Relaxed structures: Pm-3m CsPbBr3(100) on F-43m AlSb(110)

3 cells of CsPbBr3(100) on 4 of AlSb(110), with [011] along [1-10]; the film is strained by +4.8% and −1.1% in the plane and −0.3% along its normal. The learned potential PET-MAD placed the film on the substrate, for up to three pairs of terminations. DFT then relaxed up to 6 Å on each side of the interface, with the rest of the substrate held and the rest of the film rigid, and the same atoms of each slab alone.

The interface (44 Al, 36 Br, 12 Cs, 12 Pb and 44 Sb atoms), relaxed in r2SCAN+rVV10:
148
Lattice="-8.7189 0 0 -4.3594 -12.3304 0 0 0 60.48" pbc="T T F"
Sb -10.903 -10.596 7.548
Sb -6.543 -10.596 7.548
Sb -6.543 -4.431 7.548
Sb -2.184 -4.431 7.548
Al -8.726 -11.844 8.358
Al -4.366 -11.844 8.358
Al -8.726 -5.679 8.358
Al -4.366 -5.679 8.358
Al -10.896 -9.275 9.875
Al -6.537 -9.275 9.875
Al -6.537 -3.109 9.875
Al -2.177 -3.109 9.875
Sb -8.717 -7.724 10.014
Sb -4.357 -7.724 10.014
Sb -8.717 -1.559 10.014
Sb -4.357 -1.559 10.014
Sb -10.897 -10.76 12.128
Sb -6.538 -10.76 12.128
Sb -6.538 -4.595 12.128
Sb -2.178 -4.595 12.128
Al -8.72 -12.31 12.173
Al -4.36 -12.31 12.173
Al -8.72 -6.145 12.173
Al -4.36 -6.145 12.173
Al -10.899 -9.248 14.331
Al -6.539 -9.248 14.331
Sb -8.719 -7.707 14.331
Sb -4.359 -7.707 14.331
Al -6.539 -3.083 14.331
Al -2.18 -3.083 14.331
Sb -8.719 -1.541 14.331
Sb -4.359 -1.541 14.331
Sb -10.899 -10.789 16.51
Sb -6.539 -10.789 16.51
Al -8.719 -6.165 16.51
Al -4.359 -6.165 16.51
Sb -6.539 -4.624 16.51
Sb -2.18 -4.624 16.51
Al -4.359 0 16.51
Al 0 0 16.51
Al -10.899 -9.248 18.69
Al -6.539 -9.248 18.69
Sb -8.719 -7.707 18.69
Sb -4.359 -7.707 18.69
Al -6.539 -3.083 18.69
Al -2.18 -3.083 18.69
Sb -8.719 -1.541 18.69
Sb -4.359 -1.541 18.69
Sb -10.899 -10.789 20.87
Sb -6.539 -10.789 20.87
Al -8.719 -6.165 20.87
Al -4.359 -6.165 20.87
Sb -6.539 -4.624 20.87
Sb -2.18 -4.624 20.87
Al -4.359 0 20.87
Al 0 0 20.87
Al -10.899 -9.248 23.049
Al -6.539 -9.248 23.049
Sb -8.719 -7.707 23.049
Sb -4.359 -7.707 23.049
Al -6.539 -3.083 23.049
Al -2.18 -3.083 23.049
Sb -8.719 -1.541 23.049
Sb -4.359 -1.541 23.049
Sb -10.903 -10.815 25.2
Sb -6.542 -10.791 25.243
Al -8.708 -6.141 25.199
Al -4.38 -6.142 25.201
Sb -2.184 -4.625 25.23
Al -4.352 -0.013 25.234
Al -0.014 -0.017 25.238
Sb -6.544 -4.583 25.261
Al -10.906 -9.184 27.3
Sb -8.689 -7.733 27.326
Sb -4.405 -7.735 27.329
Al -2.187 -3.104 27.425
Sb -8.743 -1.546 27.442
Sb -4.349 -1.548 27.43
Al -6.549 -9.348 27.502
Al -6.545 -3.063 27.481
Al -8.717 -6.047 29.349
Sb -10.912 -10.815 29.383
Al -4.367 -6.06 29.361
Al -8.607 -12.183 29.482
Al -4.502 -12.172 29.492
Sb -2.185 -4.565 29.658
Sb -6.54 -4.546 29.731
Sb -6.56 -10.565 29.863
Br -4.292 -7.573 31.38
Br -8.805 -7.536 31.381
Br -4.6 -1.063 31.557
Br -8.523 -1.005 31.594
Pb -10.889 -9.475 31.983
Pb -2.184 -2.801 32.27
Pb -6.554 -5.656 32.654
Br -4.297 -4.336 33.801
Br -8.71 -4.187 33.827
Br -11.089 -10.498 35.224
Br -6.66 -7.106 35.295
Br -2.3 -1.665 35.303
Cs -6.395 -1.88 35.542
Cs -6.363 -10.555 35.833
Cs -10.817 -6.521 35.761
Pb -10.894 -10.482 38.188
Br -8.714 -8.427 38.188
Br -4.355 -8.427 38.188
Pb -6.535 -6.372 38.188
Br -8.714 -4.317 38.188
Br -4.355 -4.317 38.188
Pb -2.175 -2.262 38.188
Br -8.714 -0.207 38.188
Br -4.355 -0.207 38.188
Br -10.894 -10.482 41.119
Cs -6.535 -10.482 41.119
Cs -10.894 -6.372 41.119
Br -6.535 -6.372 41.119
Cs -6.535 -2.262 41.119
Br -2.175 -2.262 41.119
Pb -10.894 -10.482 44.049
Br -8.714 -8.427 44.049
Br -4.355 -8.427 44.049
Pb -6.535 -6.372 44.049
Br -8.714 -4.317 44.049
Br -4.355 -4.317 44.049
Pb -2.175 -2.262 44.049
Br -8.714 -0.207 44.049
Br -4.355 -0.207 44.049
Br -10.894 -10.482 46.979
Cs -6.535 -10.482 46.979
Cs -10.894 -6.372 46.979
Br -6.535 -6.372 46.979
Cs -6.535 -2.262 46.979
Br -2.175 -2.262 46.979
Br -8.719 -8.425 49.872
Br -4.365 -8.431 49.879
Br -8.725 -4.32 49.879
Br -4.359 -4.314 49.872
Br -8.719 -0.204 49.872
Br -4.365 -0.21 49.879
Pb -10.9 -10.475 50.043
Pb -6.541 -6.365 50.043
Pb -2.182 -2.255 50.043
Cs -6.527 -10.481 52.255
Cs -10.886 -6.371 52.255
Cs -6.527 -2.26 52.255
Br -10.917 -10.482 52.919
Br -6.558 -6.372 52.919
Br -2.198 -2.262 52.919

The strained slab of Pm-3m CsPbBr3(100) alone (36 Br, 12 Cs and 12 Pb atoms), relaxed in r2SCAN+rVV10:
60
Lattice="-8.7189 0 0 -4.3594 -12.3304 0 0 0 33.6" pbc="T T F"
Pb -10.995 -10.458 6.537
Pb -6.61 -6.352 6.549
Pb -2.274 -2.255 6.555
Br -8.699 -8.415 6.717
Br -8.656 -4.304 6.8
Br -4.355 -0.251 6.826
Br -8.743 -0.143 6.857
Br -4.301 -8.415 6.959
Br -4.33 -4.317 7.013
Br -10.699 -10.494 9.331
Cs -6.632 -10.467 9.281
Cs -10.774 -6.387 9.296
Br -6.662 -6.45 9.346
Cs -6.603 -2.224 9.29
Br -2.006 -2.227 9.342
Pb -10.905 -10.479 12.333
Br -8.725 -8.424 12.333
Br -4.366 -8.424 12.333
Pb -6.545 -6.369 12.333
Br -8.725 -4.314 12.333
Br -4.366 -4.314 12.333
Pb -2.186 -2.259 12.333
Br -8.725 -0.204 12.333
Br -4.366 -0.204 12.333
Br -10.905 -10.479 15.263
Cs -6.545 -10.479 15.263
Cs -10.905 -6.369 15.263
Br -6.545 -6.369 15.263
Cs -6.545 -2.259 15.263
Br -2.186 -2.259 15.263
Pb -10.905 -10.479 18.193
Br -8.725 -8.424 18.193
Br -4.366 -8.424 18.193
Pb -6.545 -6.369 18.193
Br -8.725 -4.314 18.193
Br -4.366 -4.314 18.193
Pb -2.186 -2.259 18.193
Br -8.725 -0.204 18.193
Br -4.366 -0.204 18.193
Br -10.905 -10.479 21.123
Cs -6.545 -10.479 21.123
Cs -10.905 -6.369 21.123
Br -6.545 -6.369 21.123
Cs -6.545 -2.259 21.123
Br -2.186 -2.259 21.123
Br -8.729 -8.421 24.017
Br -4.376 -8.427 24.023
Br -8.736 -4.317 24.023
Br -4.37 -4.311 24.017
Br -8.729 -0.201 24.017
Br -4.376 -0.207 24.023
Pb -10.911 -10.472 24.187
Pb -6.552 -6.362 24.187
Pb -2.193 -2.252 24.187
Cs -6.537 -10.477 26.399
Cs -10.897 -6.367 26.399
Cs -6.537 -2.257 26.399
Br -10.928 -10.479 27.064
Br -6.568 -6.369 27.064
Br -2.209 -2.258 27.064

The interface (44 Al, 36 Br, 12 Cs, 12 Pb and 44 Sb atoms), relaxed in r2SCAN+rVV10:
148
Lattice="-8.7189 0 0 -4.3594 -12.3304 0 0 0 60.48" pbc="T T F"
Sb -10.903 -10.596 7.874
Sb -6.543 -10.596 7.874
Sb -6.543 -4.431 7.874
Sb -2.184 -4.431 7.874
Al -8.726 -11.844 8.684
Al -4.366 -11.844 8.684
Al -8.726 -5.679 8.684
Al -4.366 -5.679 8.684
Al -10.896 -9.275 10.201
Al -6.537 -9.275 10.201
Al -6.537 -3.109 10.201
Al -2.177 -3.109 10.201
Sb -8.717 -7.724 10.34
Sb -4.357 -7.724 10.34
Sb -8.717 -1.559 10.34
Sb -4.357 -1.559 10.34
Al -8.72 -12.31 12.5
Al -4.36 -12.31 12.5
Sb -10.897 -10.76 12.454
Sb -6.538 -10.76 12.454
Al -8.72 -6.145 12.5
Al -4.36 -6.145 12.5
Sb -6.538 -4.595 12.454
Sb -2.178 -4.595 12.454
Al -10.899 -9.248 14.657
Al -6.539 -9.248 14.657
Sb -8.719 -7.707 14.657
Sb -4.359 -7.707 14.657
Al -6.539 -3.083 14.657
Al -2.18 -3.083 14.657
Sb -8.719 -1.541 14.657
Sb -4.359 -1.541 14.657
Sb -10.899 -10.789 16.837
Sb -6.539 -10.789 16.837
Al -8.719 -6.165 16.837
Al -4.359 -6.165 16.837
Sb -6.539 -4.624 16.837
Sb -2.18 -4.624 16.837
Al -4.359 0 16.837
Al 0 0 16.837
Al -10.899 -9.248 19.016
Al -6.539 -9.248 19.016
Sb -8.719 -7.707 19.016
Sb -4.359 -7.707 19.016
Al -6.539 -3.083 19.016
Al -2.18 -3.083 19.016
Sb -8.719 -1.541 19.016
Sb -4.359 -1.541 19.016
Sb -10.899 -10.789 21.196
Sb -6.539 -10.789 21.196
Al -8.719 -6.165 21.196
Al -4.359 -6.165 21.196
Sb -6.539 -4.624 21.196
Sb -2.18 -4.624 21.196
Al -4.359 0 21.196
Al 0 0 21.196
Al -10.899 -9.248 23.376
Al -6.539 -9.248 23.376
Sb -8.719 -7.707 23.376
Sb -4.359 -7.707 23.376
Al -6.539 -3.083 23.376
Al -2.18 -3.083 23.376
Sb -8.719 -1.541 23.376
Sb -4.359 -1.541 23.376
Sb -10.908 -10.811 25.543
Sb -6.534 -10.819 25.55
Al -8.712 -6.126 25.525
Al -4.364 -6.13 25.52
Al -4.364 -0.02 25.546
Sb -6.54 -4.574 25.591
Sb -2.177 -4.585 25.579
Al -8.718 -0.041 25.587
Sb -4.375 -7.773 27.65
Sb -8.702 -7.732 27.639
Al -10.863 -9.254 27.708
Al -6.571 -9.299 27.744
Sb -4.364 -1.587 27.739
Al -2.15 -3.112 27.833
Sb -8.717 -1.525 27.836
Al -6.572 -3.121 27.866
Al -4.393 -5.694 29.237
Al -8.722 -11.833 29.339
Al -8.714 -6.09 29.695
Al -4.345 -12.004 29.777
Sb -10.889 -10.499 30.042
Sb -2.172 -4.593 30.049
Sb -6.548 -10.546 30.099
Sb -6.57 -4.551 30.137
Br -8.736 -7.375 31.916
Br -8.546 -0.51 32.125
Br -4.143 -2.362 32.325
Cs -4.489 -7.753 32.509
Cs -8.971 -3.693 33.115
Cs -8.882 -11.418 33.185
Pb -4.459 -3.317 34.927
Pb -4.476 -11.744 35.081
Pb -8.83 -7.501 35.056
Br -11.135 -9.54 35.245
Br -6.579 -9.545 35.236
Br -2.418 -5.625 35.208
Br -6.641 -5.55 35.198
Br -6.664 -1.367 35.529
Br -2.257 -1.401 35.616
Cs -8.825 -11.64 37.98
Br -4.466 -11.64 37.98
Br -8.825 -7.53 37.98
Cs -4.466 -7.53 37.98
Cs -8.825 -3.42 37.98
Br -4.466 -3.42 37.98
Pb -4.466 -11.64 40.91
Br -11.005 -9.585 40.91
Br -6.646 -9.585 40.91
Pb -8.825 -7.53 40.91
Br -6.646 -5.475 40.91
Br -2.286 -5.475 40.91
Pb -4.466 -3.42 40.91
Br -6.646 -1.365 40.91
Br -2.286 -1.365 40.91
Cs -8.825 -11.64 43.84
Br -4.466 -11.64 43.84
Br -8.825 -7.53 43.84
Cs -4.466 -7.53 43.84
Cs -8.825 -3.42 43.84
Br -4.466 -3.42 43.84
Pb -4.466 -11.64 46.77
Br -11.005 -9.585 46.77
Br -6.646 -9.585 46.77
Pb -8.825 -7.53 46.77
Br -6.646 -5.475 46.77
Br -2.286 -5.475 46.77
Pb -4.466 -3.42 46.77
Br -6.646 -1.365 46.77
Br -2.286 -1.365 46.77
Cs -8.822 -11.652 49.8
Br -4.474 -11.656 49.761
Br -8.834 -7.546 49.761
Cs -4.462 -7.542 49.8
Cs -8.822 -3.432 49.8
Br -4.474 -3.435 49.761
Br -11.026 -9.597 52.239
Br -6.646 -9.589 52.249
Br -6.667 -5.487 52.239
Br -2.287 -5.479 52.249
Br -6.646 -1.369 52.249
Br -2.307 -1.377 52.239
Pb -4.47 -11.639 52.565
Pb -8.829 -7.528 52.565
Pb -4.47 -3.418 52.565

The strained slab of Pm-3m CsPbBr3(100) alone (36 Br, 12 Cs and 12 Pb atoms), relaxed in r2SCAN+rVV10:
60
Lattice="-8.7189 0 0 -4.3594 -12.3304 0 0 0 33.6" pbc="T T F"
Br -12.793 -11.959 6.566
Br -9.267 -7.196 6.58
Br -4.09 -3.477 6.593
Cs -9.066 -11.83 7.256
Cs -4.179 -7.331 7.252
Cs -9.05 -3.435 7.301
Br -6.632 -9.571 9.119
Pb -4.453 -11.655 9.409
Pb -8.82 -7.524 9.416
Br -6.617 -5.503 9.486
Pb -4.445 -3.43 9.486
Br -10.986 -9.608 9.613
Br -6.722 -1.457 9.707
Br -2.374 -1.278 9.654
Br -2.256 -5.451 9.857
Cs -8.82 -11.653 12.477
Br -4.46 -11.653 12.477
Br -8.82 -7.543 12.477
Cs -4.46 -7.543 12.477
Cs -8.82 -3.433 12.477
Br -4.46 -3.433 12.477
Pb -4.46 -11.653 15.407
Br -10.999 -9.598 15.407
Br -6.64 -9.598 15.407
Pb -8.82 -7.543 15.407
Br -6.64 -5.488 15.407
Br -2.281 -5.488 15.407
Pb -4.46 -3.433 15.407
Br -6.64 -1.378 15.407
Br -2.281 -1.378 15.407
Cs -8.82 -11.653 18.338
Br -4.46 -11.653 18.338
Br -8.82 -7.543 18.338
Cs -4.46 -7.543 18.338
Cs -8.82 -3.433 18.338
Br -4.46 -3.433 18.338
Pb -4.46 -11.653 21.268
Br -10.999 -9.598 21.268
Br -6.64 -9.598 21.268
Pb -8.82 -7.543 21.268
Br -6.64 -5.488 21.268
Br -2.281 -5.488 21.268
Pb -4.46 -3.433 21.268
Br -6.64 -1.378 21.268
Br -2.281 -1.378 21.268
Cs -8.816 -11.665 24.297
Br -4.469 -11.669 24.259
Br -8.828 -7.559 24.259
Cs -4.457 -7.555 24.297
Cs -8.816 -3.445 24.297
Br -4.469 -3.448 24.259
Br -11.021 -9.61 26.737
Br -6.641 -9.602 26.747
Br -6.661 -5.5 26.737
Br -2.281 -5.492 26.747
Br -6.641 -1.382 26.747
Br -2.302 -1.39 26.737
Pb -4.464 -11.651 27.063
Pb -8.824 -7.541 27.063
Pb -4.464 -3.431 27.063
